Relaxed point defects in ZnZrN2 (P3m1)

Each is one defect in a periodic cell, named by the atoms that it adds and removes. Nearby atoms may have rearranged, and its site needn't be the most stable one. Unless it was free, the lattice is the bulk crystal's, which may come from another functional.

One interstitial N atom (N37Zn18Zr18, charge -3), loosely relaxed in r2SCAN+rVV10:
73
Lattice="9.8153 0 0 4.9076 8.5003 0 0 0 10.522" pbc="T T T"
Zn 8.177 2.788 0.016
Zn 6.504 5.686 0.015
Zn 9.852 5.689 0.017
Zn 13.093 5.704 0.015
Zn 11.493 8.487 0.013
Zn 14.685 8.474 0.015
N 8.184 0.939 1.014
N 6.547 3.782 0.99
N 9.822 3.782 0.989
N 4.903 6.617 1.017
N 8.184 6.624 0.987
N 11.461 6.621 1.024
N 1.408 0.81 1.169
N 5.15 0.827 1.171
N 3.268 4.048 1.182
Zr 3.264 1.893 1.937
Zr 8.17 4.721 2.337
Zr 6.502 1.863 2.444
Zr 9.838 1.858 2.418
Zr 4.859 4.7 2.424
Zr 11.48 4.708 2.428
Zr 6.526 7.596 2.432
Zr 9.813 7.593 2.412
Zr 13.079 7.555 2.353
N 3.272 0.058 3.313
N 1.678 2.807 3.316
N 4.859 2.808 3.329
N 8.183 2.865 3.348
N 6.565 5.654 3.346
N 9.781 5.658 3.348
N 13.089 5.717 3.421
N 11.489 8.479 3.42
N 14.684 8.484 3.424
Zn 3.271 0.136 5.259
Zn 1.752 2.765 5.26
Zn 4.787 2.765 5.266
Zn 8.184 2.884 5.256
Zn 6.586 5.638 5.254
Zn 9.768 5.646 5.254
Zn 13.087 5.703 5.315
Zn 11.481 8.479 5.312
Zn 14.69 8.48 5.314
N 6.565 3.791 6.234
N 9.804 3.794 6.228
N 8.178 6.606 6.226
N 4.91 0.949 6.296
N 8.18 0.947 6.257
N 1.643 0.953 6.301
N 3.274 3.779 6.298
N 4.905 6.611 6.258
N 11.465 6.623 6.258
Zr 6.534 1.881 7.543
Zr 9.796 1.875 7.549
Zr 11.425 4.713 7.549
Zr 6.526 7.54 7.543
Zr 9.794 7.536 7.549
Zr 4.892 4.714 7.556
Zr 8.162 4.707 7.68
Zr 13.07 7.548 7.691
Zr 3.259 1.883 8.174
N 5.078 2.927 8.547
N 11.271 2.929 8.54
N 8.168 8.301 8.537
N 0.007 0.005 8.597
N 6.527 0.004 8.597
N 8.175 2.826 8.593
N 3.265 5.655 8.599
N 6.532 5.668 8.59
N 9.82 5.671 8.591
N 3.263 1.89 10.284
Zn 5.04 2.848 10.483
Zn 11.336 2.897 10.473
Zn 8.149 8.376 10.47

One interstitial N atom (N37Zn18Zr18, charge +2, atomic moments summing to 0.7 μB), loosely relaxed in r2SCAN+rVV10:
73
Lattice="9.8153 0 0 4.9076 8.5003 0 0 0 10.522" pbc="T T T"
Zn 4.914 2.821 0.016
Zn 8.176 2.844 0.016
Zn 3.278 5.672 0.015
Zn 6.565 5.695 0.019
Zn 9.863 5.685 0.02
Zn 11.467 8.463 0.024
N 1.12 1.27 0.332
N 1.978 0.738 0.987
N 4.954 0.936 1.046
N 3.285 3.753 1.028
N 6.563 3.789 1.024
N 9.825 3.8 1.043
N 4.949 6.64 1.036
N 8.159 0.948 1.052
N 8.225 6.61 1.056
N 11.489 6.604 1.059
Zr 4.913 4.707 2.332
Zr 6.542 1.854 2.351
Zr 8.186 4.71 2.354
Zr 11.458 4.693 2.437
Zr 13.084 7.525 2.438
Zr 3.385 1.9 2.5
Zr 9.718 1.918 2.457
Zr 6.565 7.453 2.509
Zr 9.842 7.522 2.463
N 0.043 0.013 3.343
N 1.651 2.772 3.324
N 6.571 0.006 3.383
N 4.95 2.845 3.379
N 8.186 2.832 3.375
N 3.302 5.642 3.362
N 6.552 5.612 3.379
N 9.825 5.638 3.374
N 8.204 8.491 3.378
Zn 0.045 0.002 5.289
Zn 6.564 0.015 5.307
Zn 1.667 2.807 5.275
Zn 4.961 2.838 5.319
Zn 8.19 2.836 5.316
Zn 3.333 5.648 5.285
Zn 6.575 5.646 5.319
Zn 9.822 5.654 5.3
Zn 8.207 8.495 5.316
N 1.673 0.943 6.289
N 4.947 0.95 6.284
N 8.213 0.952 6.273
N 3.312 3.78 6.262
N 6.58 3.779 6.288
N 9.847 3.776 6.261
N 4.945 6.611 6.268
N 8.213 6.611 6.279
N 11.481 6.614 6.267
Zr 3.289 1.877 7.629
Zr 9.825 1.878 7.623
Zr 11.464 4.709 7.58
Zr 6.555 7.535 7.644
Zr 9.83 7.534 7.62
Zr 13.093 7.533 7.591
Zr 6.556 1.868 7.668
Zr 4.917 4.706 7.657
Zr 8.199 4.703 7.662
N 4.927 2.825 8.624
N 8.219 2.82 8.626
N 1.673 2.851 8.557
N 3.289 5.666 8.614
N 6.571 5.664 8.625
N 9.853 5.664 8.62
N 4.919 8.482 8.582
N 8.207 8.494 8.619
N 11.478 8.484 8.624
Zn 11.455 3.29 10.401
Zn 14.326 8.304 10.427
Zn 8.583 8.297 10.459

One interstitial N atom (N37Zn18Zr18, charge -2, atomic moments summing to 0.8 μB), loosely relaxed in r2SCAN+rVV10:
73
Lattice="9.8153 0 0 4.9076 8.5003 0 0 0 10.522" pbc="T T T"
Zn 6.594 0.012 0.013
Zn 8.178 2.794 0.02
Zn 5.032 2.85 0.009
Zn 6.495 5.68 0.01
Zn 9.87 5.691 0.012
Zn 13.103 5.713 0.014
Zn 14.679 8.495 0.01
N 8.193 0.957 1.025
N 6.563 3.804 1.005
N 9.825 3.801 0.997
N 4.913 6.638 1.019
N 8.192 6.626 0.985
N 11.47 6.641 1.02
N 1.42 0.869 1.121
N 5.16 0.908 1.143
N 3.296 4.019 1.15
Zr 3.267 1.886 1.998
Zr 8.181 4.742 2.333
Zr 9.834 1.891 2.431
Zr 4.875 4.714 2.431
Zr 11.485 4.721 2.422
Zr 6.529 7.593 2.414
Zr 9.829 7.599 2.398
Zr 13.088 7.579 2.351
Zr 6.517 1.893 2.468
N 3.28 0.065 3.296
N 1.684 2.828 3.32
N 4.867 2.831 3.339
N 6.578 5.685 3.345
N 9.802 5.689 3.34
N 9.8 0.004 3.407
N 8.199 2.894 3.356
N 13.095 5.724 3.404
N 11.485 8.497 3.411
Zn 3.267 0.119 5.244
Zn 9.77 5.628 5.25
Zn 1.738 2.767 5.26
Zn 4.795 2.767 5.271
Zn 8.174 2.876 5.268
Zn 6.581 5.623 5.257
Zn 13.084 5.688 5.305
Zn 11.476 8.476 5.31
Zn 14.686 8.475 5.306
N 9.804 3.78 6.239
N 8.177 6.592 6.218
N 1.641 0.949 6.296
N 4.897 0.948 6.3
N 8.171 0.947 6.263
N 3.271 3.76 6.309
N 6.546 3.777 6.253
N 4.897 6.596 6.259
N 11.464 6.608 6.26
Zr 6.516 7.524 7.536
Zr 9.786 7.519 7.537
Zr 6.521 1.866 7.573
Zr 9.79 1.863 7.562
Zr 4.883 4.696 7.575
Zr 11.418 4.696 7.559
Zr 8.155 4.697 7.676
Zr 13.064 7.538 7.688
Zr 3.242 1.859 8.049
N 8.161 8.308 8.512
N 8.167 2.815 8.598
N 5.017 2.889 8.6
N 11.298 2.896 8.566
N 13.073 5.649 8.601
N 6.522 5.659 8.592
N 9.816 5.662 8.592
N 4.909 8.495 8.595
N 11.428 8.494 8.599
N 3.229 1.789 10.309
Zn 8.144 8.312 10.446
Zn 11.337 2.9 10.497

One interstitial Zn atom (N36Zn19Zr18, charge +2), loosely relaxed in r2SCAN+rVV10:
73
Lattice="9.8153 0 0 4.9076 8.5003 0 0 0 10.522" pbc="T T T"
Zn 6.559 0.046 0.041
Zn 9.808 0.042 0.043
Zn 8.178 2.861 0.035
Zn 6.135 5.477 0.022
Zn 10.196 5.496 0.034
Zn 3.286 0.427 0.051
Zn 4.89 2.877 0.081
Zn 11.473 2.877 0.079
Zn 13.083 5.683 0.076
N 4.929 1.017 1.046
N 8.186 0.992 1.038
N 6.535 3.8 1.042
N 9.835 3.802 1.047
N 4.879 6.653 1.044
N 8.19 6.677 1.043
N 11.486 6.655 1.045
N 1.635 1.014 1.05
N 3.277 3.821 1.092
Zr 6.526 1.914 2.399
Zr 9.798 1.913 2.392
Zr 8.164 4.759 2.354
Zr 6.535 7.58 2.362
Zr 9.787 7.582 2.362
Zr 13.071 7.589 2.4
Zr 3.258 1.93 2.487
Zr 4.878 4.738 2.49
Zr 11.444 4.74 2.488
N 3.266 0.022 3.36
N 6.535 0.036 3.359
N 9.82 0.033 3.358
N 4.912 2.865 3.425
N 8.177 2.885 3.352
N 11.441 2.865 3.419
N 6.555 5.712 3.351
N 9.796 5.717 3.358
N 13.082 5.714 3.417
Zn 3.268 0.044 5.268
Zn 6.585 0.056 5.273
Zn 9.774 0.056 5.272
Zn 8.182 2.815 5.266
Zn 4.912 2.859 5.342
Zn 11.447 2.861 5.336
Zn 6.532 5.694 5.262
Zn 9.823 5.693 5.268
Zn 13.087 5.708 5.334
N 1.641 0.984 6.305
N 4.906 0.979 6.308
N 8.181 0.984 6.307
N 6.543 3.817 6.295
N 9.82 3.817 6.302
N 4.907 6.644 6.299
N 8.178 6.649 6.268
N 11.455 6.649 6.306
N 3.27 3.815 6.355
Zr 8.163 4.682 7.507
Zr 6.472 7.611 7.513
Zr 9.851 7.605 7.514
Zr 3.257 1.916 7.684
Zr 6.53 1.913 7.684
Zr 9.802 1.91 7.687
Zr 4.88 4.735 7.667
Zr 11.44 4.743 7.675
Zr 13.076 7.588 7.687
N 6.522 0.024 8.629
N 9.827 0.025 8.633
N 8.175 2.883 8.625
N 4.898 2.869 8.662
N 11.452 2.871 8.661
N 6.583 5.724 8.663
N 9.76 5.723 8.667
N 13.083 5.695 8.655
N 8.173 8.472 8.667
Zn 8.164 6.621 9.625

One interstitial Zr atom (N36Zn18Zr19, charge +4), relaxed in r2SCAN+rVV10:
73
Lattice="9.8153 0 0 4.9076 8.5003 0 0 0 10.522" pbc="T T T"
Zn 6.628 0.038 0.035
Zn 9.725 0.029 0.028
Zr 3.276 0.393 0.026
Zn 8.172 2.901 0.015
Zn 10.302 5.531 -0.001
Zn 4.902 2.971 0.073
Zn 11.458 2.975 0.075
Zn 13.08 5.71 0.081
N 8.179 6.989 0.939
N 8.186 1.027 1.033
N 6.542 3.861 1.031
N 9.826 3.864 1.039
N 1.632 1.078 1.075
N 4.927 1.08 1.063
N 3.276 3.843 1.118
N 4.878 6.697 1.067
N 11.489 6.701 1.07
Zr 6.546 1.956 2.396
Zr 9.79 1.956 2.386
Zr 8.165 4.755 2.35
Zr 13.073 7.615 2.424
Zr 4.88 4.792 2.489
Zr 11.449 4.789 2.49
Zr 6.507 7.621 2.452
Zr 9.828 7.62 2.463
Zr 3.257 2.023 2.643
N 6.573 5.745 3.344
N 9.78 5.746 3.346
N 3.27 0.068 3.386
N 6.547 0.094 3.375
N 9.806 0.095 3.371
N 4.95 2.917 3.435
N 8.175 2.95 3.354
N 11.401 2.919 3.437
N 13.083 5.748 3.429
Zn 6.599 0.032 5.289
Zn 9.76 0.031 5.285
Zn 8.179 2.744 5.268
Zn 4.968 2.825 5.343
Zn 11.39 2.827 5.345
Zn 6.528 5.642 5.258
Zn 9.826 5.639 5.26
Zn 3.272 5.665 5.344
Zn 8.174 8.474 5.283
N 8.18 6.589 6.24
N 1.622 0.936 6.288
N 4.922 0.937 6.29
N 8.182 0.939 6.318
N 3.272 3.765 6.342
N 6.543 3.769 6.295
N 9.818 3.771 6.299
N 4.903 6.593 6.299
N 11.457 6.593 6.305
Zr 3.259 1.893 7.546
Zr 8.166 4.621 7.456
Zr 6.476 7.544 7.475
Zr 9.858 7.546 7.474
Zr 6.533 1.854 7.714
Zr 9.802 1.859 7.716
Zr 4.881 4.686 7.68
Zr 11.447 4.689 7.688
Zr 13.071 7.535 7.684
N 8.174 2.846 8.618
N 8.173 8.389 8.57
N 4.934 8.464 8.631
N 11.414 8.464 8.636
N 1.674 2.794 8.665
N 4.863 2.793 8.662
N 3.269 5.646 8.666
N 6.574 5.661 8.654
N 9.772 5.663 8.66
Zn 8.168 6.412 9.58
Zn 6.036 5.51 10.508

N in place of one Zn atom (N37Zn17Zr18, charge +1), loosely relaxed in r2SCAN+rVV10:
72
Lattice="9.8153 0 0 4.9076 8.5003 0 0 0 10.522" pbc="T T T"
Zn 3.274 0.03 0.035
Zn 6.546 0.025 0.03
Zn 1.67 2.816 0.038
Zn 8.17 2.824 0.033
Zn 3.298 5.654 0.029
Zn 6.531 5.662 0.03
Zn 4.909 2.83 0.068
Zn 9.823 5.666 0.051
N 4.916 0.948 1.016
N 3.281 3.784 1.016
N 6.555 3.787 1.02
N 9.826 3.782 0.988
N 8.189 6.618 0.984
N 11.464 6.62 0.982
N 1.732 1.002 1.066
N 8.095 1 1.06
N 4.913 6.518 1.057
Zr 9.805 1.847 2.26
Zr 6.509 7.562 2.262
Zr 13.103 7.563 2.266
Zr 3.257 1.876 2.424
Zr 6.544 1.879 2.404
Zr 4.904 4.726 2.401
Zr 8.169 4.711 2.376
Zr 11.452 4.708 2.372
Zr 9.806 7.556 2.371
N 0.006 0.003 3.289
N 8.203 2.839 3.342
N 11.429 2.841 3.348
N 6.562 5.683 3.341
N 13.075 5.686 3.341
N 8.178 8.475 3.349
N 11.46 8.48 3.344
N 4.91 2.834 3.396
N 9.821 5.668 3.354
Zn 0.004 0 5.188
Zn 3.346 0.043 5.24
Zn 6.494 0.056 5.236
Zn 8.103 2.848 5.234
Zn 1.716 2.855 5.241
Zn 3.301 5.591 5.232
Zn 6.531 5.584 5.232
Zn 4.912 2.834 5.305
Zn 9.825 5.66 5.262
N 1.628 0.939 6.291
N 4.918 0.942 6.314
N 8.21 0.936 6.284
N 3.278 3.786 6.311
N 6.557 3.786 6.312
N 9.826 3.778 6.296
N 4.916 6.644 6.279
N 8.194 6.611 6.294
N 11.451 6.606 6.287
Zr 9.81 2.029 7.428
Zr 6.665 7.474 7.42
Zr 12.956 7.476 7.429
Zr 3.258 1.876 7.67
Zr 6.533 1.878 7.676
Zr 4.898 4.714 7.673
Zr 8.159 4.701 7.723
Zr 11.458 4.694 7.724
Zr 9.804 7.564 7.723
N 4.908 2.833 8.634
N 8.226 2.799 8.608
N 11.414 2.795 8.612
N 6.543 5.718 8.604
N 9.821 5.666 8.625
N 13.093 5.716 8.604
N 8.132 8.482 8.608
N 11.499 8.479 8.606
N 4.907 8.474 8.903
N 0.005 0.002 10.047

N in place of one Zn atom (N37Zn17Zr18, charge +3), loosely relaxed in r2SCAN+rVV10:
72
Lattice="9.8153 0 0 4.9076 8.5003 0 0 0 10.522" pbc="T T T"
Zn 4.911 2.793 0.008
Zn 3.313 5.629 0.02
Zn 6.507 5.636 0.02
Zn 9.826 5.7 0.011
N 1.175 0.794 0.607
N 8.657 0.784 0.603
N 4.921 0.934 1.031
N 3.247 3.688 1.023
N 6.585 3.689 1.032
N 9.822 3.783 1.027
N 8.169 6.603 1.018
N 11.481 6.603 1.012
N 4.915 6.417 1.117
Zr 6.496 7.435 2.342
Zr 13.12 7.429 2.343
Zr 9.807 1.847 2.444
Zr 3.345 1.903 2.414
Zr 6.458 1.9 2.41
Zr 4.902 4.71 2.389
Zr 8.195 4.683 2.369
Zr 11.422 4.678 2.369
Zr 9.81 7.544 2.395
N 1.64 2.776 3.331
N 8.174 2.777 3.329
N 4.91 8.466 3.326
N 8.122 8.487 3.292
N 11.519 8.487 3.294
N 4.904 2.744 3.405
N 3.27 5.629 3.369
N 6.545 5.631 3.37
N 9.821 5.65 3.37
Zn 3.262 0.047 5.245
Zn 6.573 0.058 5.243
Zn 0.005 0.003 5.265
Zn 1.682 2.855 5.268
Zn 4.914 2.863 5.34
Zn 8.14 2.858 5.267
Zn 6.546 5.688 5.3
Zn 9.826 5.692 5.299
Zn 13.092 5.682 5.298
N 1.618 0.96 6.314
N 4.92 0.964 6.26
N 8.22 0.962 6.312
N 3.276 3.814 6.274
N 6.555 3.817 6.274
N 9.825 3.783 6.286
N 4.913 6.691 6.344
N 8.153 6.664 6.304
N 11.49 6.663 6.305
Zr 9.805 1.999 7.533
Zr 3.266 1.921 7.642
Zr 6.529 1.918 7.645
Zr 6.598 7.561 7.621
Zr 9.8 7.59 7.621
Zr 13.015 7.555 7.609
Zr 4.896 4.749 7.65
Zr 11.452 4.743 7.67
Zr 8.16 4.751 7.667
N 3.282 0.038 8.602
N 6.535 0.031 8.597
N 4.91 2.868 8.613
N 8.198 2.86 8.599
N 11.438 2.857 8.598
N 6.54 5.712 8.627
N 9.818 5.702 8.609
N 13.091 5.713 8.625
N 9.831 0.137 9.142
N 9.828 0.526 10.394
Zn 8.217 2.937 10.507
Zn 11.428 2.94 10.506
Zn 8.157 8.397 10.499
Zn 11.513 8.394 10.494

N in place of one Zn atom (N37Zn17Zr18, charge -1), loosely relaxed in r2SCAN+rVV10:
72
Lattice="9.8153 0 0 4.9076 8.5003 0 0 0 10.522" pbc="T T T"
Zn 3.273 0.04 0.036
Zn 6.551 0.036 0.031
Zn 1.689 2.81 0.043
Zn 8.14 2.809 0.042
Zn 3.326 5.682 0.016
Zn 6.514 5.685 0.018
Zn 9.823 5.659 0.035
Zn 4.911 2.828 0.067
N 4.918 0.948 1.026
N 3.287 3.795 1.03
N 6.549 3.793 1.031
N 9.827 3.771 0.985
N 8.189 6.618 0.987
N 11.462 6.617 0.98
N 1.763 1.004 1.099
N 8.071 1.002 1.098
N 4.916 6.536 1.074
Zr 9.806 1.842 2.241
Zr 6.493 7.569 2.248
Zr 13.108 7.569 2.248
Zr 6.55 1.875 2.446
Zr 4.9 4.726 2.401
Zr 8.16 4.711 2.378
Zr 11.455 4.711 2.375
Zr 9.801 7.555 2.372
Zr 3.252 1.876 2.458
N 9.817 0.007 3.304
N 6.564 5.687 3.346
N 13.072 5.688 3.344
N 11.454 8.47 3.35
N 4.914 2.843 3.402
N 8.215 2.845 3.352
N 11.421 2.848 3.355
N 9.819 5.668 3.35
N 8.18 8.47 3.358
Zn 9.82 0.043 5.228
Zn 3.299 5.602 5.248
Zn 3.308 0.001 5.262
Zn 6.531 0.004 5.254
Zn 4.914 2.828 5.307
Zn 8.221 2.814 5.269
Zn 11.426 2.818 5.271
Zn 6.533 5.6 5.251
Zn 9.822 5.654 5.268
N 1.65 0.943 6.28
N 4.921 0.919 6.293
N 8.188 0.941 6.273
N 3.284 3.772 6.284
N 6.557 3.77 6.288
N 9.828 3.777 6.301
N 4.915 6.616 6.277
N 8.179 6.62 6.294
N 11.465 6.617 6.287
Zr 6.588 7.471 7.506
Zr 13.025 7.475 7.508
Zr 3.259 1.856 7.628
Zr 6.537 1.854 7.626
Zr 9.805 1.851 7.707
Zr 4.895 4.673 7.687
Zr 8.17 4.665 7.66
Zr 11.438 4.664 7.652
Zr 9.805 7.535 7.708
N 1.688 2.819 8.624
N 4.914 2.798 8.629
N 8.14 2.814 8.621
N 3.27 5.65 8.601
N 9.818 5.647 8.618
N 6.551 5.651 8.602
N 8.134 8.468 8.613
N 11.499 8.467 8.611
N 4.905 8.347 8.797
N 9.827 0.736 9.635

N in place of one Zn atom (N37Zn17Zr18, charge -3), loosely relaxed in r2SCAN+rVV10:
72
Lattice="9.8153 0 0 4.9076 8.5003 0 0 0 10.522" pbc="T T T"
Zn 6.537 0.009 0.003
Zn 8.136 2.75 0.015
Zn 3.283 5.653 0.004
Zn 6.453 5.653 0.013
Zn 9.808 5.66 0.004
Zn 4.928 2.841 0.071
N 0.723 0.429 0.632
N 9.826 3.764 0.936
N 8.171 6.627 0.932
N 4.932 0.945 1.012
N 1.89 1.091 1.045
N 3.286 3.799 1.016
N 6.555 3.781 1.019
N 11.434 6.602 0.957
N 7.95 0.988 1.075
N 4.838 6.387 1.076
Zr 9.847 1.812 2.15
Zr 6.49 7.62 2.136
Zr 13.145 7.59 2.146
Zr 8.142 4.7 2.337
Zr 3.259 1.876 2.408
Zr 11.457 4.714 2.403
Zr 9.813 7.562 2.403
Zr 6.568 1.87 2.46
Zr 4.903 4.751 2.463
N 0.006 0.002 3.316
N 8.209 2.853 3.332
N 6.576 5.685 3.329
N 9.802 5.66 3.326
N 4.885 2.818 3.4
N 11.443 2.866 3.358
N 13.054 5.701 3.353
N 8.2 8.475 3.356
N 11.464 8.454 3.354
Zn 9.785 5.645 5.246
Zn 6.545 5.678 5.247
Zn 4.903 8.493 5.224
Zn 4.901 2.824 5.297
Zn 8.2 2.82 5.25
Zn 11.423 2.814 5.26
Zn 13.073 5.674 5.26
Zn 8.15 8.474 5.259
Zn 11.456 8.475 5.261
N 1.637 0.945 6.269
N 4.899 0.941 6.277
N 8.158 0.951 6.258
N 3.265 3.771 6.277
N 6.543 3.775 6.276
N 9.805 3.779 6.264
N 4.901 6.587 6.253
N 8.174 6.597 6.263
N 11.427 6.595 6.255
Zr 3.237 1.86 7.628
Zr 6.509 1.856 7.624
Zr 4.87 4.694 7.622
Zr 8.14 4.69 7.623
Zr 11.412 4.694 7.594
Zr 9.781 7.524 7.591
Zr 13.078 7.538 7.634
Zr 9.776 1.823 7.66
Zr 6.474 7.54 7.654
N 14.685 8.47 8.481
N 4.889 2.818 8.623
N 8.148 2.82 8.604
N 11.442 2.823 8.595
N 6.521 5.638 8.601
N 13.061 5.636 8.588
N 9.798 5.652 8.582
N 8.169 8.487 8.592
N 11.416 8.485 8.586
Zn 11.54 3.009 10.503
Zn 8.376 8.487 10.499

N in place of one Zn atom (N37Zn17Zr18, charge +2, atomic moments summing to 0.7 μB), loosely relaxed in r2SCAN+rVV10:
72
Lattice="9.8153 0 0 4.9076 8.5003 0 0 0 10.522" pbc="T T T"
Zn 4.911 2.793 0.004
Zn 3.319 5.615 0.025
Zn 6.505 5.622 0.028
Zn 9.82 5.688 0.005
N 1.204 0.807 0.6
N 8.648 0.778 0.606
N 4.918 0.939 1.038
N 3.255 3.692 1.023
N 6.58 3.689 1.03
N 9.822 3.794 1.025
N 8.17 6.598 1.012
N 11.478 6.599 1.008
N 4.917 6.418 1.122
Zr 6.494 7.442 2.345
Zr 13.115 7.445 2.339
Zr 9.807 1.837 2.412
Zr 3.331 1.898 2.408
Zr 6.463 1.903 2.404
Zr 4.9 4.719 2.405
Zr 8.186 4.679 2.362
Zr 11.422 4.678 2.359
Zr 9.805 7.542 2.38
N 1.635 2.773 3.323
N 8.18 2.772 3.323
N 4.911 8.466 3.333
N 8.127 8.484 3.295
N 11.509 8.487 3.293
N 4.897 2.739 3.399
N 3.27 5.631 3.372
N 6.548 5.63 3.38
N 9.819 5.648 3.354
Zn 0.012 0.019 5.274
Zn 3.246 0.031 5.256
Zn 6.579 0.044 5.25
Zn 8.168 2.847 5.269
Zn 1.659 2.85 5.269
Zn 4.915 2.867 5.333
Zn 6.561 5.719 5.314
Zn 9.823 5.687 5.285
Zn 13.092 5.711 5.306
N 1.625 0.967 6.312
N 4.92 0.971 6.262
N 8.217 0.965 6.313
N 3.28 3.821 6.268
N 6.556 3.82 6.267
N 9.827 3.795 6.274
N 8.168 6.665 6.302
N 11.488 6.668 6.298
N 4.92 6.705 6.36
Zr 3.262 1.919 7.631
Zr 6.533 1.918 7.638
Zr 9.807 1.996 7.582
Zr 8.157 4.764 7.648
Zr 9.801 7.587 7.612
Zr 4.897 4.752 7.65
Zr 11.451 4.761 7.654
Zr 6.551 7.59 7.699
Zr 13.038 7.575 7.664
N 3.288 0.045 8.61
N 6.534 0.042 8.607
N 4.911 2.869 8.607
N 8.192 2.874 8.599
N 11.449 2.875 8.596
N 6.545 5.699 8.633
N 9.816 5.707 8.603
N 13.09 5.699 8.63
N 9.841 0.092 9.059
N 9.835 0.502 10.363
Zn 8.218 2.876 10.518
Zn 11.429 2.877 10.516
Zn 8.09 8.408 10.511
Zn 11.554 8.403 10.505

N in place of one Zn atom (N37Zn17Zr18, charge -2, atomic moments summing to 0.7 μB), loosely relaxed in r2SCAN+rVV10:
72
Lattice="9.8153 0 0 4.9076 8.5003 0 0 0 10.522" pbc="T T T"
Zn 3.267 0.018 0.039
Zn 6.56 0.012 0.029
Zn 1.672 2.722 0.014
Zn 8.175 2.729 0.012
Zn 9.828 5.623 0.021
Zn 3.327 5.657 0.015
Zn 6.51 5.657 0.02
Zn 4.916 2.812 0.075
N 4.92 0.927 1.03
N 9.829 3.736 0.97
N 3.283 3.769 1.034
N 6.559 3.767 1.037
N 8.194 6.589 0.983
N 11.462 6.591 0.981
N 1.785 0.971 1.148
N 8.055 0.97 1.137
N 4.92 6.506 1.087
Zr 9.81 1.816 2.228
Zr 13.114 7.562 2.244
Zr 6.507 7.56 2.251
Zr 4.903 4.714 2.416
Zr 8.166 4.687 2.368
Zr 11.455 4.686 2.363
Zr 9.809 7.53 2.369
Zr 6.553 1.849 2.451
Zr 3.259 1.854 2.47
N 9.822 5.643 3.342
N 4.914 8.48 3.317
N 4.917 2.827 3.411
N 8.217 2.825 3.353
N 11.423 2.826 3.357
N 6.572 5.661 3.353
N 13.066 5.664 3.351
N 8.196 8.446 3.372
N 11.448 8.444 3.366
Zn 9.818 0.049 5.242
Zn 4.911 2.843 5.315
Zn 8.212 2.832 5.272
Zn 11.428 2.834 5.274
Zn 3.272 5.655 5.262
Zn 6.544 5.654 5.264
Zn 9.819 5.676 5.269
Zn 8.204 8.49 5.28
Zn 11.435 8.493 5.273
N 4.915 0.939 6.293
N 1.652 0.957 6.275
N 8.177 0.958 6.262
N 3.284 3.794 6.275
N 6.547 3.793 6.277
N 9.827 3.791 6.286
N 4.912 6.636 6.287
N 8.182 6.623 6.284
N 11.449 6.623 6.284
Zr 3.25 1.883 7.628
Zr 6.54 1.879 7.623
Zr 8.167 4.698 7.633
Zr 11.433 4.698 7.628
Zr 6.546 7.527 7.587
Zr 13.073 7.532 7.575
Zr 9.8 1.855 7.691
Zr 4.891 4.698 7.671
Zr 9.806 7.549 7.675
N 6.561 0 8.612
N 4.911 2.824 8.635
N 1.708 2.871 8.602
N 8.116 2.862 8.598
N 3.27 5.654 8.601
N 6.547 5.656 8.605
N 9.813 5.668 8.61
N 8.157 8.498 8.619
N 4.886 8.369 8.734
N 9.847 0.884 9.582

N in place of one Zr atom (N37Zn18Zr17, charge +1), loosely relaxed in r2SCAN+rVV10:
72
Lattice="9.8153 0 0 4.9076 8.5003 0 0 0 10.522" pbc="T T T"
Zn 4.911 2.891 0.007
Zn 3.317 5.642 0.005
Zn 6.515 5.648 0.007
Zn 9.815 0.163 0.06
Zn 11.305 2.746 0.06
Zn 8.32 2.752 0.062
N 1.766 0.874 0.919
N 8.064 0.88 0.916
N 9.819 3.927 0.921
N 4.914 0.961 1.035
N 6.573 3.771 1.048
N 4.911 6.643 1.049
N 8.182 6.615 1.035
N 11.462 6.616 1.039
N 3.255 3.774 1.054
Zr 6.564 1.828 2.247
Zr 13.047 7.606 2.249
Zr 3.249 1.834 2.254
Zr 8.241 4.707 2.26
Zr 11.386 4.714 2.255
Zr 6.565 7.614 2.253
Zr 9.802 7.545 2.443
Zr 4.906 4.722 2.466
N 3.25 0.021 3.338
N 6.562 0.013 3.336
N 9.824 0.519 3.311
N 9.819 1.893 3.29
N 8.63 2.585 3.317
N 11.007 2.581 3.308
N 4.916 2.791 3.317
N 9.82 5.643 3.342
N 6.591 5.695 3.31
N 13.049 5.699 3.314
Zn 4.918 2.781 5.245
Zn 6.6 5.698 5.24
Zn 13.049 5.7 5.243
Zn 3.263 0.01 5.267
Zn 6.558 0.007 5.265
Zn 9.818 0.011 5.291
Zn 8.188 2.832 5.293
Zn 11.449 2.832 5.292
Zn 9.822 5.653 5.27
N 8.193 0.955 6.248
N 3.261 3.776 6.212
N 6.576 3.776 6.218
N 4.919 6.642 6.218
N 1.636 0.96 6.251
N 4.917 0.955 6.259
N 9.825 3.776 6.255
N 8.188 6.62 6.254
N 11.463 6.618 6.259
Zr 3.257 1.883 7.633
Zr 6.532 1.88 7.633
Zr 4.891 4.708 7.555
Zr 8.166 4.707 7.636
Zr 11.438 4.709 7.636
Zr 6.526 7.547 7.633
Zr 9.799 7.543 7.561
Zr 13.078 7.549 7.631
Zr 9.797 1.877 7.656
N 8.176 2.838 8.624
N 11.45 2.833 8.623
N 4.908 2.855 8.596
N 3.291 5.659 8.593
N 6.523 5.657 8.593
N 9.816 5.68 8.568
N 4.909 8.498 8.622
N 8.189 8.497 8.565
N 11.44 8.494 8.563
Zn 9.818 5.723 10.481
Zn 8.229 8.476 10.476
Zn 11.422 8.482 10.473
